Relaxed surfaces of AlSbAs2 (Pnma)

Miller indices refer to the conventional cell with roughly a = 6.5 Å, b = 4.0 Å, c = 15.3 Å. A slab's termination, or an adsorbate's site, needn't be the most stable one. Unless it was free, the lattice is the bulk crystal's, which may come from another functional.

A (001) slab (4 Al, 8 As and 4 Sb atoms), relaxed in r2SCAN+rVV10:
16
Lattice="4.0227 0 0 0 6.4341 0 0 0 27.5576" pbc="T T F"
Sb 1.006 1.35 7.207
As 1.006 3.96 7.404
Al 3.017 4.51 8.663
As 3.017 0.568 8.791
As 3.017 3.833 11.039
Al 3.017 1.362 11.129
As 1.006 0.724 12.356
Sb 1.006 4.549 12.677
Sb 3.017 1.885 14.88
As 3.017 5.71 15.201
Al 1.006 5.072 16.429
As 1.006 2.601 16.518
As 1.006 5.866 18.766
Al 1.006 1.924 18.895
As 3.017 2.475 20.154
Sb 3.017 5.084 20.35
